Relaxed structures from a DFT study of P at the Σ5 (310)[001] symmetric tilt grain boundary in fcc Rh

They can include metastable forms and reference structures, such as a clean host or a free molecule. Learned potentials proposed many of the starting structures, and made any amorphous part.

A slab (PRh151), relaxed in r2SCAN with the first 24 atoms held:
152
Lattice="7.6012 6.0093 0 -7.6012 6.0093 0 0 0 35.29" pbc="T T F"
Rh -1.902 2.07 15.888
Rh 1.899 2.069 15.888
Rh -1.902 8.079 15.888
Rh 1.899 8.079 15.888
Rh -3.802 3.863 16.633
Rh -0.002 3.863 16.633
Rh 3.799 3.863 16.633
Rh -0.002 9.872 16.633
Rh -5.702 5.768 17.058
Rh -1.902 5.768 17.058
Rh 1.899 5.768 17.058
Rh 5.699 5.768 17.058
Rh -1.902 2.848 18.229
Rh 1.899 2.848 18.229
Rh -1.902 8.857 18.229
Rh 1.899 8.857 18.229
Rh -0.002 0.94 18.611
Rh -3.802 6.949 18.611
Rh -0.002 6.949 18.611
Rh 3.799 6.949 18.611
Rh -5.702 5.164 19.42
Rh -1.902 5.164 19.42
Rh 1.899 5.164 19.42
Rh 5.699 5.164 19.42
Rh -1.905 3.29 6.498
Rh 1.895 3.289 6.498
Rh -1.905 9.299 6.498
Rh 1.895 9.299 6.498
Rh -3.805 5.055 7.046
Rh -0.005 5.055 7.046
Rh 3.796 5.055 7.046
Rh -0.005 11.064 7.046
Rh -5.705 6.868 7.577
Rh -1.904 6.868 7.576
Rh 1.896 6.868 7.577
Rh 5.697 6.868 7.577
Rh -0.005 2.65 8.123
Rh -3.806 8.659 8.123
Rh -0.005 8.659 8.123
Rh 3.796 8.66 8.123
Rh -1.905 4.492 8.762
Rh 1.895 4.492 8.762
Rh -1.905 10.501 8.762
Rh 1.895 10.501 8.762
Rh -0.004 0.3 9.368
Rh -3.804 6.31 9.368
Rh -0.004 6.31 9.368
Rh 3.797 6.31 9.368
Rh -1.904 2.075 9.949
Rh 1.897 2.075 9.949
Rh -1.904 8.085 9.949
Rh 1.897 8.085 9.949
Rh -3.804 3.881 10.558
Rh -0.004 3.881 10.557
Rh 3.797 3.881 10.558
Rh -0.004 9.89 10.558
Rh -5.704 5.673 11.143
Rh -1.903 5.673 11.143
Rh 1.897 5.673 11.143
Rh 5.698 5.673 11.143
Rh -0.003 1.471 11.764
Rh -3.804 7.48 11.764
Rh -0.003 7.48 11.764
Rh 3.798 7.48 11.764
Rh -1.902 3.263 12.363
Rh 1.898 3.263 12.363
Rh -1.902 9.272 12.363
Rh 1.898 9.272 12.363
Rh -3.803 5.067 12.952
Rh -0.003 5.067 12.952
Rh 3.798 5.067 12.952
Rh -0.003 11.076 12.952
Rh -5.704 6.868 13.544
Rh -1.903 6.868 13.544
Rh 1.897 6.868 13.544
Rh 5.698 6.868 13.544
Rh -0.003 2.662 14.162
Rh -3.803 8.671 14.163
Rh -0.003 8.671 14.163
Rh 3.798 8.671 14.162
Rh -1.902 4.473 14.78
Rh 1.899 4.473 14.78
Rh -1.902 10.483 14.78
Rh 1.899 10.482 14.78
Rh -0.001 0.261 15.372
Rh -3.802 6.27 15.372
Rh -0.001 6.27 15.372
Rh 3.799 6.27 15.372
Rh -3.802 3.357 19.918
Rh -0.001 3.356 19.917
Rh 3.797 3.354 19.913
Rh 0.001 9.363 19.914
Rh -1.903 1.561 20.496
Rh 1.898 1.558 20.496
Rh -1.902 7.571 20.496
Rh 1.901 7.568 20.496
Rh -3.803 5.758 21.125
Rh -0.003 5.758 21.125
Rh 3.799 5.758 21.124
Rh -0.005 11.768 21.123
Rh -1.904 3.951 21.748
Rh 1.896 3.95 21.748
Rh -1.904 9.966 21.745
Rh 1.897 9.96 21.748
Rh -0.001 2.151 22.334
Rh -3.805 8.162 22.332
Rh -0.002 8.161 22.331
Rh 3.794 8.161 22.334
Rh -5.702 6.362 22.922
Rh -1.904 6.359 22.923
Rh 1.895 6.361 22.923
Rh 5.698 6.361 22.926
Rh -3.807 4.564 23.529
Rh -0.001 4.564 23.529
Rh 3.791 4.568 23.53
Rh 0.001 10.577 23.527
Rh -1.903 2.759 24.147
Rh -1.905 8.787 24.103
Rh 1.9 2.752 24.156
Rh 1.893 8.762 24.156
Rh -0.002 0.969 24.731
Rh -3.804 6.971 24.724
Rh -0.009 6.971 24.725
Rh 3.793 6.979 24.731
Rh -5.716 5.164 25.323
Rh -1.904 5.164 25.331
Rh 1.907 5.164 25.326
Rh 5.696 5.172 25.338
Rh -3.803 3.396 25.929
Rh -0.006 3.397 25.931
Rh 3.807 3.378 25.932
Rh -0.016 9.389 25.93
Rh -1.904 1.577 26.52
Rh 1.909 1.571 26.54
Rh -1.905 7.598 26.51
Rh 1.878 7.579 26.539
Rh -3.816 5.735 27.194
Rh 0 5.736 27.2
Rh 3.8 5.743 27.152
Rh -0.01 11.752 27.152
Rh 1.898 3.945 27.716
Rh -1.909 3.967 27.745
Rh -1.905 9.98 27.708
Rh 1.892 9.953 27.713
Rh 0 2.133 28.243
Rh 3.788 8.142 28.241
Rh -3.785 8.124 28.282
Rh -0.025 8.129 28.282
P -1.91 6.335 28.444
Rh -5.749 6.366 28.794
Rh 1.938 6.367 28.793
Rh 5.695 6.393 28.791
